Relaxed structures: R-3m GeSb2Te4(0001) on P63/mmc WS2(0001)

7 cells of GeSb2Te4(0001) on 13 of WS2(0001), with [5-4-10] along [7-5-20]; the film is strained by +1.3% and +1.3% in the plane and −1.4% along its normal. The learned potential PET-MAD placed the film on the substrate, for up to three pairs of terminations. DFT then relaxed up to 6 Å on each side of the interface, with the rest of the substrate held and the rest of the film rigid, and the same atoms of each slab alone.

The interface (14 Ge, 104 S, 28 Sb, 56 Te and 52 W atoms), relaxed in r2SCAN+rVV10:
254
Lattice="-3.1674 10.9722 0 -7.9185 -8.2292 0 0 0 64" pbc="T T F"
S -7.917 -4.573 7.38
S -4.75 -4.573 7.38
S -9.501 -1.83 7.38
S -6.334 -1.83 7.38
S -3.166 -1.83 7.38
S -7.917 0.913 7.38
S -4.75 0.913 7.38
S -1.583 0.913 7.38
S -9.501 3.656 7.38
S -6.334 3.656 7.38
S -3.166 3.656 7.38
S -4.75 6.4 7.38
S -3.166 9.143 7.38
W -7.919 -6.402 8.942
W -6.335 -3.659 8.942
W -7.919 -0.916 8.942
W -4.752 -0.916 8.942
W -1.584 -0.916 8.942
W -9.503 1.827 8.942
W -6.335 1.827 8.942
W -3.168 1.827 8.942
W -7.919 4.57 8.942
W -4.752 4.57 8.942
W -1.584 4.57 8.942
W -6.335 7.314 8.942
W -3.168 7.314 8.942
S -7.918 -4.572 10.504
S -4.751 -4.572 10.504
S -9.502 -1.829 10.504
S -6.335 -1.829 10.504
S -3.167 -1.829 10.504
S -7.918 0.914 10.504
S -4.751 0.914 10.504
S -1.584 0.914 10.504
S -9.502 3.657 10.504
S -6.335 3.657 10.504
S -3.167 3.657 10.504
S -4.751 6.4 10.504
S -3.167 9.144 10.504
S -7.919 -6.401 13.557
S -6.335 -3.657 13.557
S -7.919 -0.914 13.557
S -4.751 -0.914 13.557
S -1.584 -0.914 13.557
S -9.502 1.829 13.557
S -6.335 1.829 13.557
S -3.167 1.829 13.557
S -7.918 4.572 13.557
S -4.751 4.572 13.557
S -1.584 4.572 13.557
S -6.335 7.315 13.557
S -3.167 7.315 13.557
W -7.918 -4.572 15.119
W -4.751 -4.572 15.119
W -9.502 -1.829 15.119
W -6.335 -1.829 15.119
W -3.167 -1.829 15.119
W -7.918 0.914 15.119
W -4.751 0.914 15.119
W -1.584 0.914 15.119
W -9.502 3.657 15.119
W -6.335 3.657 15.119
W -3.167 3.657 15.119
W -4.751 6.401 15.119
W -3.167 9.144 15.119
S -7.919 -6.401 16.681
S -6.335 -3.657 16.681
S -7.919 -0.914 16.681
S -4.751 -0.914 16.681
S -1.584 -0.914 16.681
S -9.502 1.829 16.681
S -6.335 1.829 16.681
S -3.167 1.829 16.681
S -7.918 4.572 16.681
S -4.751 4.572 16.681
S -1.584 4.572 16.681
S -6.335 7.315 16.681
S -3.167 7.315 16.681
S -7.918 -4.572 19.767
S -4.751 -4.572 19.767
S -9.502 -1.829 19.767
S -6.335 -1.829 19.767
S -3.167 -1.829 19.767
S -7.918 0.914 19.767
S -4.751 0.914 19.767
S -1.584 0.914 19.767
S -9.502 3.657 19.767
S -6.335 3.657 19.767
S -3.167 3.657 19.767
S -4.751 6.401 19.767
S -3.167 9.144 19.767
W -7.919 -6.401 21.329
W -6.335 -3.657 21.329
W -7.919 -0.914 21.329
W -4.751 -0.914 21.329
W -1.584 -0.914 21.329
W -9.502 1.829 21.329
W -6.335 1.829 21.329
W -3.167 1.829 21.329
W -7.918 4.572 21.329
W -4.751 4.572 21.329
W -1.584 4.572 21.329
W -6.335 7.315 21.329
W -3.167 7.315 21.329
S -7.918 -4.572 22.89
S -4.751 -4.572 22.89
S -9.502 -1.829 22.89
S -6.335 -1.829 22.89
S -3.167 -1.829 22.89
S -7.918 0.914 22.89
S -4.751 0.914 22.89
S -1.584 0.914 22.89
S -9.502 3.657 22.89
S -6.335 3.657 22.89
S -3.167 3.657 22.89
S -4.751 6.401 22.89
S -3.167 9.144 22.89
S -7.926 -6.403 25.931
S -6.33 -3.647 25.938
S -9.501 1.813 25.948
S -7.907 4.566 25.932
S -7.917 -0.916 25.964
S -4.745 -0.911 25.97
S -1.584 -0.919 25.961
S -6.329 1.819 25.965
S -3.174 1.829 25.966
S -4.745 4.572 25.962
S -1.592 4.578 25.954
S -6.32 7.32 25.955
S -3.165 7.312 25.966
W -7.914 -4.572 27.493
W -4.747 -4.575 27.494
W -9.499 -1.83 27.529
W -6.331 -1.831 27.523
W -3.164 -1.83 27.531
W -7.918 0.912 27.526
W -4.749 0.913 27.539
W -1.581 0.915 27.515
W -9.501 3.656 27.485
W -6.333 3.655 27.515
W -3.165 3.657 27.528
W -4.748 6.398 27.529
W -3.166 9.143 27.524
S -7.903 -6.395 29.048
S -7.931 4.571 29.049
S -6.329 -3.675 29.058
S -7.913 -0.918 29.094
S -4.75 -0.923 29.101
S -1.577 -0.907 29.09
S -9.503 1.846 29.072
S -6.341 1.834 29.094
S -3.155 1.83 29.096
S -4.756 4.567 29.091
S -1.565 4.563 29.08
S -6.345 7.302 29.081
S -3.165 7.316 29.097
Te -6.606 -2.828 32.517
Te -9.081 0.66 32.505
Te -4.784 1.064 32.503
Te -0.506 1.44 32.523
Te -7.248 4.597 32.523
Te -2.982 4.991 32.502
Te -5.46 8.512 32.503
Sb -6.37 -5.329 34.188
Sb -8.859 -1.798 34.178
Sb -4.56 -1.407 34.18
Sb -7.04 2.11 34.181
Sb -2.754 2.502 34.18
Sb -5.229 6.033 34.179
Sb -3.434 9.942 34.18
Te -8.629 -4.301 36.164
Te -4.34 -3.901 36.162
Te -6.819 -0.375 36.163
Te -2.521 0.017 36.162
Te -9.307 3.157 36.16
Te -5.014 3.543 36.165
Te -3.2 7.464 36.178
Ge -6.593 -2.853 37.827
Ge -9.082 0.674 37.827
Ge -4.784 1.065 37.827
Ge -0.485 1.457 37.827
Ge -7.272 4.592 37.827
Ge -2.974 4.984 37.827
Ge -5.462 8.511 37.827
Te -6.366 -5.336 39.497
Te -8.855 -1.81 39.497
Te -4.556 -1.418 39.497
Te -7.045 2.109 39.497
Te -2.746 2.501 39.497
Te -5.235 6.028 39.497
Te -3.425 9.946 39.497
Sb -8.63 -4.29 41.481
Sb -4.331 -3.898 41.481
Sb -6.82 -0.371 41.481
Sb -2.521 0.021 41.481
Sb -9.309 3.155 41.481
Sb -5.01 3.547 41.481
Sb -3.2 7.466 41.481
Te -6.593 -2.854 43.155
Te -9.081 0.673 43.155
Te -4.783 1.065 43.155
Te -0.484 1.457 43.155
Te -7.271 4.591 43.155
Te -2.973 4.983 43.155
Te -5.462 8.51 43.155
Te -6.366 -5.338 46.05
Te -8.855 -1.811 46.05
Te -4.556 -1.42 46.05
Te -7.045 2.107 46.05
Te -2.746 2.499 46.05
Te -5.235 6.026 46.05
Te -3.425 9.945 46.05
Sb -8.629 -4.291 47.725
Sb -4.33 -3.9 47.725
Sb -6.819 -0.373 47.725
Sb -2.52 0.019 47.725
Sb -9.308 3.154 47.725
Sb -5.009 3.546 47.725
Sb -3.199 7.465 47.725
Te -6.592 -2.856 49.709
Te -9.081 0.671 49.709
Te -4.782 1.063 49.709
Te -0.484 1.455 49.709
Te -7.271 4.59 49.709
Te -2.973 4.982 49.709
Te -5.461 8.508 49.709
Ge -6.367 -5.335 51.379
Ge -8.856 -1.808 51.379
Ge -4.557 -1.416 51.379
Ge -7.046 2.11 51.379
Ge -2.747 2.502 51.379
Ge -5.236 6.029 51.379
Ge -3.426 9.948 51.379
Te -8.627 -4.289 53.016
Te -4.329 -3.897 53.016
Te -6.817 -0.371 53.016
Te -2.519 0.021 53.016
Te -9.306 3.156 53.016
Te -5.007 3.548 53.016
Te -3.197 7.467 53.016
Sb -6.588 -2.851 55.004
Sb -9.077 0.675 55.004
Sb -4.778 1.067 55.004
Sb -0.479 1.459 55.004
Sb -7.267 4.594 55.004
Sb -2.968 4.986 55.004
Sb -5.457 8.513 55.004
Te -6.364 -5.336 56.677
Te -8.853 -1.809 56.677
Te -4.554 -1.417 56.677
Te -7.043 2.109 56.677
Te -2.744 2.501 56.677
Te -5.233 6.028 56.677
Te -3.423 9.947 56.677

The strained slab of R-3m GeSb2Te4(0001) alone (14 Ge, 28 Sb and 56 Te atoms), relaxed in r2SCAN+rVV10:
98
Lattice="-3.1674 10.9722 0 -7.9185 -8.2292 0 0 0 38.4" pbc="T T F"
Te -6.594 -2.857 7.128
Te -9.083 0.669 7.128
Te -4.784 1.061 7.128
Te -0.486 1.453 7.128
Te -7.273 4.588 7.128
Te -2.974 4.98 7.128
Te -5.463 8.507 7.128
Sb -6.37 -5.335 8.799
Sb -8.859 -1.808 8.799
Sb -4.56 -1.416 8.799
Sb -7.049 2.111 8.799
Sb -2.751 2.502 8.799
Sb -5.239 6.029 8.799
Sb -3.429 9.948 8.799
Te -8.632 -4.292 10.785
Te -4.333 -3.9 10.785
Te -6.822 -0.374 10.785
Te -2.523 0.018 10.785
Te -9.311 3.153 10.785
Te -5.012 3.545 10.785
Te -3.202 7.464 10.785
Ge -6.597 -2.856 12.422
Ge -9.086 0.671 12.422
Ge -4.787 1.062 12.422
Ge -0.489 1.454 12.422
Ge -7.276 4.589 12.422
Ge -2.977 4.981 12.422
Ge -5.466 8.508 12.422
Te -6.37 -5.339 14.092
Te -8.859 -1.813 14.092
Te -4.56 -1.421 14.092
Te -7.049 2.106 14.092
Te -2.75 2.498 14.092
Te -5.239 6.025 14.092
Te -3.429 9.943 14.092
Sb -8.634 -4.293 16.076
Sb -4.335 -3.901 16.076
Sb -6.824 -0.374 16.076
Sb -2.525 0.018 16.076
Sb -9.312 3.152 16.076
Sb -5.014 3.544 16.076
Sb -3.204 7.463 16.076
Te -6.596 -2.857 17.75
Te -9.085 0.67 17.75
Te -4.787 1.062 17.75
Te -0.488 1.454 17.75
Te -7.275 4.588 17.75
Te -2.977 4.98 17.75
Te -5.465 8.507 17.75
Te -6.37 -5.341 20.645
Te -8.858 -1.814 20.645
Te -4.56 -1.423 20.645
Te -7.049 2.104 20.645
Te -2.75 2.496 20.645
Te -5.239 6.023 20.645
Te -3.429 9.942 20.645
Sb -8.633 -4.294 22.32
Sb -4.334 -3.902 22.32
Sb -6.823 -0.376 22.32
Sb -2.524 0.016 22.32
Sb -9.311 3.151 22.32
Sb -5.013 3.543 22.32
Sb -3.203 7.462 22.32
Te -6.596 -2.859 24.304
Te -9.085 0.668 24.304
Te -4.786 1.06 24.304
Te -0.488 1.452 24.304
Te -7.275 4.587 24.304
Te -2.976 4.979 24.304
Te -5.465 8.505 24.304
Ge -6.371 -5.338 25.974
Ge -8.86 -1.811 25.974
Ge -4.561 -1.419 25.974
Ge -7.05 2.107 25.974
Ge -2.751 2.499 25.974
Ge -5.24 6.026 25.974
Ge -3.43 9.945 25.974
Te -8.631 -4.292 27.611
Te -4.332 -3.901 27.611
Te -6.821 -0.374 27.611
Te -2.522 0.018 27.611
Te -9.31 3.153 27.611
Te -5.011 3.545 27.611
Te -3.201 7.464 27.611
Sb -6.592 -2.854 29.599
Sb -9.08 0.672 29.599
Sb -4.782 1.064 29.599
Sb -0.483 1.456 29.599
Sb -7.27 4.591 29.599
Sb -2.972 4.983 29.599
Sb -5.46 8.51 29.599
Te -6.368 -5.339 31.272
Te -8.857 -1.812 31.272
Te -4.558 -1.42 31.272
Te -7.047 2.106 31.272
Te -2.748 2.498 31.272
Te -5.237 6.025 31.272
Te -3.427 9.944 31.272
